Relaxed structures: amorphous Hf50La39Si11 oxynitride with 13% N

A learned potential made each cell by melting and quenching, and DFT then relaxed it at 0 K.

A cell of the glass, with its volume free (Hf18La14N8O53Si4), relaxed in r2SCAN+rVV10:
97
Lattice="11.15 0 0 0 11.15 0 0 0 11.15" pbc="T T T"
La 8.649 2.695 0.161
Hf 8.317 8.438 0.257
O 10.566 1.259 0.442
O 9.171 6.513 0.415
O 0.798 6.862 0.393
La 5.228 6.789 0.514
Hf 6.097 0.294 0.585
Hf 10.869 5.185 0.731
N 5.894 2.423 0.779
O 1.178 3.753 0.757
O 5.052 9.303 0.979
La 3.017 10.453 1.084
O 7.541 10.189 1.4
Hf 1.037 1.86 1.518
Hf 9.709 10.886 1.635
O 9.399 4.111 1.797
O 6.988 7.73 1.756
O 9.684 8.726 1.803
O 8.552 1.314 2.121
O 3.008 1.653 2.066
O 0.812 10.905 2.155
Hf 4.827 2.351 2.546
O 6.427 5.022 2.495
O 2.87 8.566 2.644
N 5.39 0.338 2.659
O 0.054 5.844 2.657
La 0.499 8.097 2.67
Hf 6.095 9.408 2.701
La 8.422 6.149 2.798
O 3.727 4.088 3.323
N 0.332 2.23 3.428
O 10.074 10.468 3.735
La 9.143 2.645 3.953
La 1.413 4.406 3.966
O 4.787 6.931 4.058
O 7.406 8.578 4.106
Hf 5.338 4.933 4.152
Hf 0.654 0.424 4.409
O 5.918 2.821 4.351
Hf 3.282 8.339 4.546
O 5.058 9.473 4.599
O 9.467 4.858 4.7
O 10.089 7.695 4.755
O 1.481 9.463 4.937
O 1.944 6.887 5.086
Hf 8.962 9.462 5.05
O 7.054 5.946 5.187
La 5.469 0.597 5.403
O 7.831 11.147 5.392
O 2.233 1.064 5.563
Hf 6.143 7.781 5.587
O 10.456 1.008 5.731
Hf 9.036 6.263 6.039
O 1.452 4.246 6.202
O 4.855 4.835 6.218
Hf 0.494 8.129 6.279
O 4.323 7.856 6.546
O 8.883 2.898 6.575
N 7.892 8.071 6.671
Hf 8.834 0.949 6.912
O 10.833 6.35 6.937
N 10.159 9.492 6.899
La 2.931 5.767 7.049
Si 2.446 1.178 7.18
La 6.665 3.876 7.21
O 6.829 1.58 7.269
O 3.975 1.714 7.422
O 5.327 10.536 7.487
La 10.885 3.977 7.711
O 8.432 5.316 7.764
O 2.287 10.835 7.844
O 1.717 7.924 7.872
Si 8.894 8.793 7.855
O 1.398 2.089 8.106
O 8.098 10.186 8.337
La 3.865 9.193 8.56
Hf 5.534 0.944 8.714
O 9.572 1.062 8.85
O 1.621 5.222 9.083
O 9.347 7.81 9.087
O 5.194 2.968 9.272
La 0.56 11.092 9.523
Si 8.567 11.094 9.643
Hf 8.345 6.015 9.718
O 3.611 7.134 9.845
Hf 1.675 7.24 9.833
La 2.656 3.257 10.007
N 7.227 0.834 10.095
O 9.963 4.465 10.087
N 6.921 7.359 10.205
O 4.623 0.035 10.302
O 7.046 4.407 10.29
O 1.895 9.269 10.361
Si 5.667 3.604 10.733
N 9.429 10.174 10.724
O 1.977 1.185 10.839
O 4.41 4.549 11.114

A cell of the glass, with its volume free (Hf18La14N8O53Si4), relaxed in r2SCAN+rVV10:
97
Lattice="11.11 0 0 0 11.11 0 0 0 11.11" pbc="T T T"
O 5.738 6.261 0.107
O 7.87 3.914 0.216
N 3.689 0.749 0.306
O 0.954 0.803 0.452
O 10.122 2.531 0.635
O 2.333 9.154 0.606
Hf 6.957 7.698 0.719
O 7.249 1.517 0.793
Si 6.644 3.056 0.879
O 2.773 6.484 1.193
O 1.704 3.068 1.58
O 8.307 9.325 1.585
La 5.546 10.714 1.642
La 3.835 4.408 1.691
Hf 1.232 7.69 1.671
La 9.628 4.789 1.796
O 8.289 6.663 1.816
O 10.825 9.242 1.832
La 10.061 0.522 1.957
Hf 2.548 1.162 1.991
O 5.435 8.324 2.177
O 6.189 3.54 2.32
O 10.811 6.735 2.734
Hf 9.28 8.072 2.93
O 0.904 0.679 3.185
O 9.71 2.347 3.231
O 3.686 2.428 3.164
O 3.601 10.938 3.171
O 2.256 8.192 3.446
O 4.379 5.681 3.504
Hf 4.188 7.605 3.528
O 6.349 0.316 3.789
O 8.417 4.755 3.912
La 7.512 2.538 4.03
La 0.673 2.883 4.284
O 7.728 7.759 4.294
O 1.708 4.832 4.639
O 9.802 9.364 4.589
La 1.371 10.038 4.695
Hf 4.248 1.057 4.769
O 5.106 8.286 5.136
Hf 7.857 6.002 5.244
O 5.627 2.639 5.414
La 6.92 9.835 5.442
La 3.94 4.34 5.492
O 9.851 6.795 5.523
N 2.738 2.137 5.693
O 5.943 5.798 5.906
Si 9.96 8.384 5.938
O 3.172 10.528 5.88
O 8.251 2.764 6.241
O 5.381 0.418 6.382
O 0.363 0.771 6.384
La 0.956 6.025 6.415
O 3.218 6.612 6.392
O 0.385 8.627 6.426
O 11.101 3.549 6.538
Hf 4.998 7.24 6.925
O 8.216 5.328 7.18
N 8.849 8.719 7.177
O 7.819 0.212 7.279
Hf 6.595 1.942 7.255
Hf 1.559 2.172 7.258
O 5.336 9.176 7.542
O 2.342 4.168 7.592
Hf 9.42 3.742 7.667
Hf 3.95 10.683 7.678
La 10.131 10.904 7.866
O 5.117 3.115 8.209
O 6.585 7.029 8.328
Hf 8.651 7.051 8.363
N 10.241 5.689 8.687
N 2.551 1.035 8.755
N 7.857 2.846 8.792
O 4.187 5.767 8.821
O 5.416 0.59 8.926
Si 2.82 4.893 8.948
O 10.627 2.379 9.112
O 3.125 9.411 9.054
La 7.01 9.839 9.072
La 6.377 4.808 9.315
O 1.744 6.077 9.324
O 0.188 9.952 9.718
Hf 4.188 1.943 9.771
Si 0.183 6.009 9.989
O 2.763 3.705 10.105
N 8.368 8 10.189
O 8.95 11.101 10.224
Hf 8.759 2.002 10.344
Hf 2.049 10.593 10.327
La 3.846 7.655 10.533
Hf 0.82 2.78 10.86
O 5.773 9.17 10.888
O 5.334 3.238 11.019
O 0.198 4.702 10.997
N 0.029 7.348 10.996
Hf 9.982 9.004 10.982

A cell of the glass, with its volume free (Hf18La14N8O53Si4), relaxed in r2SCAN+rVV10:
97
Lattice="11.1225 0 0 0 11.1225 0 0 0 11.1225" pbc="T T T"
O 1.202 0.536 0.17
La 10.797 6.826 0.221
O 3.756 10.288 0.273
La 5.485 0.717 0.437
La 4.555 7.993 0.369
N 8.09 0.293 0.729
Hf 10.354 0.536 0.831
O 10.148 2.499 0.96
O 1.721 3.47 1.412
O 8.406 8.404 1.533
La 3.9 3.952 1.616
O 7.576 4.369 1.629
Hf 7.487 6.378 1.743
O 4.027 1.517 2.136
O 5.554 6.581 2.095
La 2.554 10.91 2.128
O 9.888 10.235 2.336
O 0.466 7.712 2.41
O 5.959 9.751 2.446
O 0.387 0.746 2.634
O 9.43 6.317 2.612
Hf 7.792 10.715 2.644
N 3.525 8.593 2.675
O 6.787 1.32 3.075
La 0.499 3.074 3.246
Hf 9.82 8.33 3.174
Hf 7.388 3.18 3.445
O 5.464 3.909 3.438
Hf 2.17 7.3 3.41
N 3.141 5.543 3.458
Si 4.839 9.227 3.559
O 9.321 3.595 3.709
Si 10.714 0.015 3.915
Hf 5.095 5.848 3.941
O 7.312 6.096 4.129
O 9.123 0.496 4.151
O 8.099 9.33 4.254
O 11.119 9.605 4.378
O 4.33 10.523 4.403
Hf 9.514 5.403 4.556
O 5.445 8.009 4.583
O 0.313 5.034 4.736
La 4.752 1.699 4.798
O 0.393 0.977 4.998
O 2.571 2.656 4.965
O 9.53 7.432 5.093
O 2.245 7.512 5.357
N 6.976 3.07 5.485
Hf 7.435 7.735 5.515
O 4.957 5.466 5.909
Hf 8.316 10.75 5.935
La 2.372 4.829 5.991
O 8.727 4.989 6.35
Hf 1.538 1.409 6.557
La 0.312 8.356 6.592
O 6.757 9.437 6.564
O 6.621 0.799 6.726
N 9.152 1.363 6.798
Si 7.662 2.144 6.775
Hf 6.636 4.723 6.915
La 4.211 7.784 6.905
O 9.61 9.778 6.976
O 3.536 1.072 7.056
N 7.053 6.855 7.287
O 1.148 3.144 7.378
O 0.57 6.098 7.549
O 4.93 3.262 7.596
N 0.849 0.024 7.88
La 10.24 4.18 7.911
O 2.142 8.176 7.992
O 7.627 3.15 8.069
O 3.508 5.681 8.148
Si 4.255 1.918 8.236
Hf 6.146 10.378 8.331
Hf 10.015 0.323 8.419
O 4.485 9.289 8.508
O 8.058 10.691 8.904
O 6.319 5.086 8.987
O 5.237 0.923 9.075
Hf 1.903 6.428 9.138
Hf 7.732 6.596 9.269
O 10.079 2.114 9.444
O 3.293 2.621 9.376
Hf 4.588 4.37 9.512
La 2.109 9.951 9.601
O 8.984 5.14 9.802
O 9.142 7.923 9.847
O 0.654 5.081 10.037
O 6.304 9.595 10.33
O 10.21 10.401 10.32
La 1.088 2.784 10.434
La 8.125 3.138 10.703
N 1.641 7.795 10.655
Hf 8.296 9.62 10.686
O 3.698 5.567 10.81
O 5.51 3.157 10.945
O 6.811 6.874 11.009

A cell of the glass, with its volume free (Hf18La14N8O53Si4), relaxed in r2SCAN+rVV10:
97
Lattice="11.1534 0 0 0 11.1534 0 0 0 11.1534" pbc="T T T"
Hf 3.337 7.176 0.272
O 0.543 1.855 0.439
Si 11.143 3.413 0.422
O 9.519 3.55 0.364
O 3.259 5.124 0.442
La 10.845 6.581 0.492
La 3.537 10.631 0.582
La 5.353 4.118 0.732
Hf 6.332 8.268 0.79
O 8.42 8.495 0.831
O 8.858 0.873 0.927
O 5.99 10.205 1.113
La 10.432 10.448 1.067
O 6.366 1.962 1.61
O 4.323 8.369 1.621
O 1.889 7.258 1.736
O 0.522 4.115 1.762
O 3.784 3.034 2.221
O 1.504 10.374 2.244
O 10.707 8.449 2.315
La 8.66 2.615 2.443
O 9.431 6.075 2.547
O 6.75 7.695 2.717
O 3.881 0.333 2.819
La 2.439 5.048 2.772
Hf 8.715 8.047 2.801
O 6.545 4.295 2.923
Hf 5.125 1.82 3.14
Hf 1.397 8.636 3.193
O 10.36 0.889 3.262
La 1.56 1.554 3.283
O 8.454 9.899 3.525
La 5.44 9.556 3.665
O 4.384 5.559 3.961
O 10.371 3.645 4.176
Si 5.689 4.598 4.273
Hf 10.306 5.648 4.251
O 3.128 9.026 4.445
O 6.003 0.495 4.524
O 2.125 3.58 4.471
N 0.855 6.777 4.517
Hf 9.668 10.917 4.707
O 8.099 2.292 4.77
N 5.218 3.049 4.916
O 9.296 7.541 4.891
N 0.298 9.796 4.973
N 2.243 1.185 5.546
O 6.369 5.406 5.508
O 6.123 8.241 5.607
Hf 3.365 3.205 5.926
O 9.139 5.207 5.946
Hf 7.634 6.85 5.942
La 3.832 6.976 5.907
Hf 2.463 10.341 5.949
Hf 6.663 1.665 6.02
Hf 9.513 3.201 5.961
Hf 0.055 8.09 5.995
O 10.385 1.122 6.177
O 8.072 10.958 6.315
O 3.189 4.995 6.806
O 1.898 8.387 6.823
O 4.31 10.62 6.847
Hf 0.911 1.707 7.233
O 11.069 3.506 7.244
N 8.276 2.293 7.555
N 5.336 2.266 7.65
O 2.608 2.644 7.805
N 7.641 7.386 7.819
O 10.299 8.428 7.782
La 6.192 9.454 7.754
Hf 9.211 0.566 7.89
O 1.944 11.038 7.859
O 4.762 7.308 8.061
Hf 3.841 0.897 8.333
O 7.017 4.692 8.285
Si 5.986 3.45 8.712
N 10.969 1.208 8.998
La 2.47 4.706 9.125
Hf 6.15 6.446 9.073
La 1.325 8.897 9.12
O 8.329 10.359 9.118
La 9.231 4.058 9.177
O 4.838 4.49 9.356
Hf 8.9 8.223 9.369
O 4.999 11.132 9.608
O 6.784 8.329 9.915
O 2.632 1.458 10.04
O 9.101 6.284 10.014
O 6.683 2.888 10.102
O 1.717 6.752 10.082
Si 1.035 1.048 10.19
O 0.412 4.198 10.221
O 3.339 8.85 10.324
O 10.593 8.582 10.493
O 1.167 10.678 10.727
La 7.03 0.595 10.857
O 5.45 6.541 11.098

A cell of the glass, with its volume free (Hf18La14N8O53Si4), relaxed in r2SCAN+rVV10:
97
Lattice="11.1525 0 0 0 11.1525 0 0 0 11.1525" pbc="T T T"
O 6.189 4.341 0.143
Hf 8.223 4.44 0.099
O 8.134 11.052 0.098
O 3.533 4.253 0.295
Hf 10.061 7.02 0.328
O 0.098 8.721 0.254
O 0.152 0.672 0.354
La 6.723 8.327 0.456
Si 1.329 1.767 0.64
O 8.031 2.429 0.647
O 5.808 0.859 1.045
Hf 1.91 7.927 0.952
Si 7.43 0.984 1.143
Hf 4.768 5.623 1.064
N 0.763 6.213 1.25
O 2.628 1.176 1.448
O 0.845 3.114 1.44
O 3.828 7.454 1.498
N 9.236 5.333 1.626
N 8.892 8.11 1.71
La 10.151 10.107 1.724
O 6.475 6.586 1.972
O 1.86 9.382 2.349
O 8.206 0.621 2.547
La 4.075 10.638 2.468
Hf 10.967 4.677 2.582
O 5.747 9.059 2.895
Hf 8.365 6.667 2.999
O 10.087 3.029 3.289
N 4.287 5.399 3.268
Hf 5.197 7.299 3.642
O 10.583 10.995 3.843
O 5.712 0.31 3.915
La 1.823 2.122 3.942
O 1.394 4.408 3.901
O 4.292 2.637 3.984
Hf 9.362 1.394 4.055
O 10.21 6.005 4.112
O 6.816 5.745 4.237
O 3.273 7.716 4.312
O 6.773 2.746 4.521
O 2.985 0.129 4.583
Si 5.488 1.715 4.594
Hf 2.641 5.792 4.565
Hf 5.377 4.372 4.725
O 8.121 7.896 4.67
La 1.79 9.3 4.948
La 6.795 9.853 5.248
O 10.791 8.306 5.279
O 11.02 1.766 5.437
O 8.347 0.677 5.649
Si 10.617 6.701 5.58
O 5.673 7.67 5.673
N 3.791 4.964 5.949
O 1.032 6.339 6.084
Hf 7.4 6.539 6.1
O 5.219 1.62 6.218
O 2.426 2.358 6.521
La 10.122 10.277 6.456
O 6.533 4.715 6.551
O 4.842 10.129 6.637
N 9.467 6.206 6.798
Hf 3.551 0.496 6.859
O 1.521 11.117 6.934
La 7.439 2.509 7.031
Hf 0.491 1.951 7.238
O 2.485 8.601 7.314
Hf 2.932 4.105 7.523
N 8.208 9.418 7.47
O 9.763 2.79 7.605
O 7.06 7.048 8.032
La 4.685 8.338 8.02
O 0.847 3.881 8.077
O 10.957 8.746 8.136
Hf 1.33 7.274 8.319
Hf 9.984 4.682 8.398
O 10.772 0.52 8.468
Hf 9.111 7.727 8.538
O 4.399 3.374 8.618
O 2.713 5.793 8.639
O 3.482 0.373 8.844
O 7.49 1.123 8.843
O 8.036 4.09 9.026
La 5.963 5.223 9.03
Hf 7.552 10.317 9.187
La 1.41 10.389 9.323
N 10.839 6.388 9.376
O 5.836 9.568 9.66
La 9.534 1.696 10.007
O 2.222 8.177 10.014
O 8.698 8.869 10.113
O 1.849 2.204 10.303
O 10.153 3.902 10.383
O 8.314 6.349 10.412
O 5.225 6.765 10.528
La 4.327 2.151 10.624
La 1.414 4.656 10.582

A cell of the glass, with its volume free (Hf18La14N8O53Si4), relaxed in r2SCAN+rVV10:
97
Lattice="11.1847 0 0 0 11.1847 0 0 0 11.1847" pbc="T T T"
Hf 5.643 2.612 0.194
La 6.588 7.713 0.314
O 4.704 0.471 0.438
Hf 2.813 3.755 0.541
O 10.423 5.679 0.519
N 9.405 2.714 0.668
O 3.278 5.57 1.142
O 7.821 9.548 1.14
La 3.112 9.884 1.169
Hf 8.642 4.644 1.353
O 10.869 0.454 1.548
Hf 6.373 11.032 1.537
O 1.124 3.349 1.648
O 6.851 3.661 1.579
O 5.209 9.327 1.655
Si 9.636 1.525 1.848
O 4.396 3.234 1.813
N 1.829 7.676 1.861
O 8.316 0.662 2.247
O 7.46 6.079 2.171
O 10.279 9.022 2.159
O 2.585 0.574 2.491
O 4.968 6.747 2.531
La 10.749 6.924 2.772
O 5.371 1.028 2.945
Hf 5.855 4.994 2.857
O 9.798 4.698 3.036
Hf 2.957 6.408 3.021
Hf 8.674 9.779 3.075
Hf 0.775 0.594 3.391
O 10.247 2.046 3.364
Hf 3.544 2.225 3.422
O 6.76 10.396 3.631
O 1.298 5.463 3.785
Hf 0.295 3.718 3.874
O 3.913 4.417 3.931
O 8.169 8.094 3.978
N 1.649 2.194 4.32
La 5.682 8.295 4.312
O 9.877 10.72 4.397
Si 5.747 0.404 4.465
O 1.232 10.395 4.727
N 6.126 5.384 4.876
O 10.937 7.547 4.979
O 4.522 1.677 5.06
N 3.593 6.836 5.064
O 4.808 10.378 5.107
Si 4.444 5.346 5.288
O 6.94 1.082 5.384
La 9.182 1.465 5.688
O 10.964 4.018 5.849
La 8.289 6.625 5.828
Hf 10.789 9.426 5.795
La 2.895 0.075 6.239
O 8.227 3.597 6.331
La 1.335 6.432 6.283
O 6.525 8.005 6.569
O 4.096 4.57 6.697
O 9.243 8.516 6.746
La 5.981 2.835 6.814
O 1.102 8.893 7.009
O 10.215 10.966 7.085
O 1.434 1.404 7.452
Hf 9.717 4.176 7.51
O 4.233 1.574 7.728
O 10.588 6.049 7.776
O 9.736 2.198 8.084
La 4.854 7.551 8.089
O 8.062 5.558 8.236
O 2.543 6.952 8.223
La 8.06 9.667 8.209
O 3.527 9.778 8.153
O 7.164 0.883 8.293
La 2.62 3.241 8.431
Hf 0.029 0.753 8.672
Hf 1.887 8.794 8.826
La 5.025 0.124 9.297
O 9.929 4.264 9.547
Si 7.115 5.101 9.532
O 6.086 9.125 9.496
Hf 8.284 1.858 9.696
N 6.871 3.442 9.688
O 5.813 6.082 9.657
Hf 9.913 6.41 9.711
O 0.947 10.401 9.707
O 9.45 0.127 9.788
O 8.876 8.133 9.921
O 0.743 2.157 9.954
O 0.403 7.654 10.102
N 3.968 2.864 10.296
N 1.661 4.777 10.347
O 3.113 8.262 10.527
O 8.061 5.697 10.777
Hf 11.182 3.645 11.011
O 6.985 1.05 11.052
Hf 1.975 6.725 11.165
La 10.295 9.654 11.174
